Relaxed surfaces of Be2CO4 (I-42d)

Miller indices refer to the conventional cell with roughly a = 5.9 Å, c = 5.7 Å. A slab's termination, or an adsorbate's site, needn't be the most stable one. Unless it was free, the lattice is the bulk crystal's, which may come from another functional.

A (101) slab (24 Be, 12 C and 48 O atoms), relaxed in r2SCAN:
84
Lattice="5.9241 0 0 0 8.0816 0 0 0 25.5085" pbc="T T F"
O 5.672 6.968 6.929
Be 4.252 7.623 7.164
O 3.183 2.943 7.286
C 3.057 1.735 7.501
C 5.814 5.786 7.479
O 4.169 1.01 7.635
O 1.896 1.168 7.71
O 5.899 2.972 7.737
O 1.033 5.379 7.749
O 3.009 6.96 7.679
O 4.707 5.182 7.829
Be 4.604 3.547 8.019
Be 1.746 7.663 8.116
Be 0.837 2.313 8.677
Be 3.759 6.184 8.798
Be 1.461 4.814 9.279
Be 4.53 0.837 9.4
O 1.871 3.251 9.532
O 4.826 7.278 9.497
O 4.116 3.424 9.737
O 1.164 7.472 9.653
O 5.852 1.538 9.917
O 2.812 5.571 9.901
O 3.109 1.385 10.006
O 0.13 5.428 10.05
C 2.992 2.812 10.221
C 0.031 6.814 10.203
Be 2.074 0.303 10.724
Be 5.033 4.314 10.736
C 0.034 1.842 11.256
C 2.962 5.874 11.254
O 0.154 3.229 11.428
O 3.101 7.27 11.403
O 2.852 3.052 11.606
O 5.833 7.119 11.559
O 1.175 1.2 11.774
O 4.115 5.248 11.75
O 4.805 1.382 11.93
O 1.832 5.424 11.941
Be 1.499 3.813 12.142
Be 4.464 7.858 12.125
Be 3.881 2.454 12.754
Be 0.919 6.504 12.755
Be 1.502 1.1 13.384
Be 4.461 5.145 13.367
O 4.794 3.534 13.567
O 1.843 7.576 13.578
O 4.137 7.758 13.734
O 1.153 3.71 13.758
O 2.871 1.838 13.949
O 5.814 5.906 13.902
O 0.139 1.688 14.105
O 3.116 5.729 14.081
C 0 3.084 14.255
C 2.996 7.116 14.252
Be 5.036 0.573 14.784
Be 2.071 4.643 14.772
C 2.993 2.144 15.305
C 0.03 6.146 15.287
O 3.092 3.53 15.459
O 0.146 7.573 15.502
O 5.774 3.386 15.608
O 2.89 7.42 15.592
O 1.154 5.534 15.772
O 4.126 1.485 15.855
O 1.864 1.68 16.012
O 4.833 5.706 15.976
Be 1.568 0.039 16.108
Be 4.423 4.144 16.23
Be 0.797 2.773 16.71
Be 3.799 6.645 16.832
Be 4.708 1.295 17.393
Be 1.642 5.41 17.49
O 1.745 3.775 17.679
O 0.047 1.998 17.829
O 3.995 3.578 17.76
O 2.937 5.986 17.772
O 4.858 7.79 17.798
O 1.207 7.948 17.874
C 2.852 3.171 18.03
C 0.095 7.222 18.007
O 0.221 6.015 18.222
Be 1.289 1.334 18.344
O 2.71 1.99 18.58

A (101) slab (12 Be, 6 C and 24 O atoms), relaxed in r2SCAN with the first 16 atoms held:
42
Lattice="5.0102 0 0 -1.5078 4.7779 0 0 0 25.0048" pbc="T T F"
C -0.487 4.029 10.236
Be 0.983 1.827 10.74
C 3.526 1.088 11.243
O 2.481 2.006 11.427
O -0.79 4.1 11.604
O -0.294 1.63 11.752
O 1.715 4.674 11.919
Be 2.81 3.449 12.137
Be 0.305 4.574 12.754
Be -0.014 1.847 13.371
O 1.484 1.171 13.59
O 2.687 3.117 13.756
O 0.182 3.387 13.905
O 3.719 1.098 14.082
C 2.529 1.819 14.265
Be 2.491 4.395 14.769
O -0.698 4.09 7.165
C 0.388 3.308 7.298
Be 2.874 3.289 7.31
O 2.683 1.819 7.67
O 1.519 3.998 7.675
O 0.172 2.086 7.826
Be 1.385 1.04 8.072
Be 3.77 1.927 8.782
Be 1.957 4.073 9.44
O 3.471 3.387 9.525
O 1.188 0.537 9.68
O 3.696 0.798 9.883
O 0.689 3.286 10.024
C 0.044 3.662 15.305
O -1.023 4.578 15.458
O 2.225 1.897 15.6
O 1.22 4.179 15.784
O -0.263 2.481 15.961
Be 0.828 1.282 16.183
Be 3.378 2.25 16.844
Be 1.601 4.396 17.548
O 0.71 0.851 17.758
O 3.333 1.081 17.789
O 3.091 3.662 17.763
C -0.806 4.348 17.963
O 0.254 3.739 18.24

A (001) slab (32 Be, 16 C and 64 O atoms), relaxed in r2SCAN with the first 38 atoms held:
112
Lattice="8.3779 0 0 0 8.3779 0 0 0 24.414" pbc="T T F"
O 3.296 0.72 10.267
O 0.893 3.469 10.267
O 7.485 4.909 10.267
O 5.082 7.658 10.267
C 6.283 2.094 10.833
C 2.094 6.283 10.833
O 0.72 0.893 11.399
O 3.469 3.296 11.399
O 4.909 5.082 11.399
O 7.658 7.485 11.399
Be 3.783 1.689 11.52
Be 0.406 2.5 11.52
Be 7.972 5.878 11.52
Be 4.595 6.689 11.52
O 5.39 1.375 11.641
O 7.176 2.814 11.641
O 1.201 5.564 11.641
O 2.988 7.003 11.641
C 0 0 12.207
C 4.189 4.189 12.207
O 2.814 1.201 12.773
O 1.375 2.988 12.773
O 7.003 5.39 12.773
O 5.564 7.176 12.773
Be 5.878 0.406 12.894
Be 6.689 3.783 12.894
Be 1.689 4.595 12.894
Be 2.5 7.972 12.894
O 7.485 0.72 13.015
O 5.082 3.469 13.015
O 3.296 4.909 13.015
O 0.893 7.658 13.015
C 2.094 2.094 13.581
C 6.283 6.283 13.581
O 4.909 0.893 14.147
O 7.658 3.296 14.147
O 0.72 5.082 14.147
O 3.469 7.485 14.147
C 0 0 6.23
O 7.309 0.456 6.24
O 1.069 7.922 6.24
O 2.908 1.492 7.08
O 1.685 3.317 7.063
O 6.693 5.06 7.063
O 5.47 6.886 7.08
O 5.683 2.632 7.256
O 2.695 5.746 7.256
Be 6.739 3.557 7.469
Be 1.639 4.82 7.469
C 2.596 2.62 7.574
C 5.781 5.758 7.574
Be 2.313 0.326 7.903
Be 6.065 8.052 7.903
Be 4.944 2.32 8.497
Be 3.434 6.058 8.497
O 5.014 0.725 8.64
O 7.807 3.232 8.63
O 0.571 5.146 8.63
O 3.364 7.653 8.64
O 3.246 3.026 8.664
O 5.132 5.352 8.664
O 1.078 0.879 8.764
O 7.299 7.499 8.764
Be 8.203 1.725 9.053
Be 0.175 6.653 9.053
C 0 4.189 9.441
C 4.189 0 9.471
O 5.587 2.955 9.992
O 2.791 5.423 9.992
O 7.042 1.234 10.06
Be 2.6 3.826 10.077
Be 5.778 4.551 10.077
O 1.336 7.144 10.06
Be 1.641 0.338 10.151
Be 6.737 8.04 10.151
Be 8.015 1.589 14.337
Be 4.527 2.548 14.263
Be 3.851 5.83 14.263
Be 0.362 6.789 14.337
O 1.234 1.398 14.422
O 2.955 2.853 14.354
O 5.423 5.525 14.354
O 7.144 6.979 14.422
C 4.189 0 14.943
C 0 4.189 14.973
Be 2.464 4.014 15.362
Be 5.914 4.364 15.362
O 5.068 3.111 15.65
O 3.31 5.267 15.65
O 7.215 0.943 15.75
O 1.163 7.435 15.75
O 3.464 0.825 15.774
O 0.957 3.618 15.784
O 7.42 4.76 15.784
O 4.914 7.553 15.774
Be 1.869 0.755 15.917
Be 6.509 7.623 15.917
Be 4.515 1.876 16.511
Be 3.863 6.502 16.511
C 6.809 1.592 16.84
C 1.569 6.785 16.84
Be 0.632 2.55 16.945
Be 7.746 5.828 16.945
O 1.557 1.494 17.158
O 6.821 6.884 17.158
O 5.681 1.281 17.334
O 2.697 7.097 17.334
O 7.506 2.504 17.351
O 0.871 5.874 17.351
O 3.733 3.12 18.174
C 4.189 4.189 18.184
O 4.645 5.258 18.174
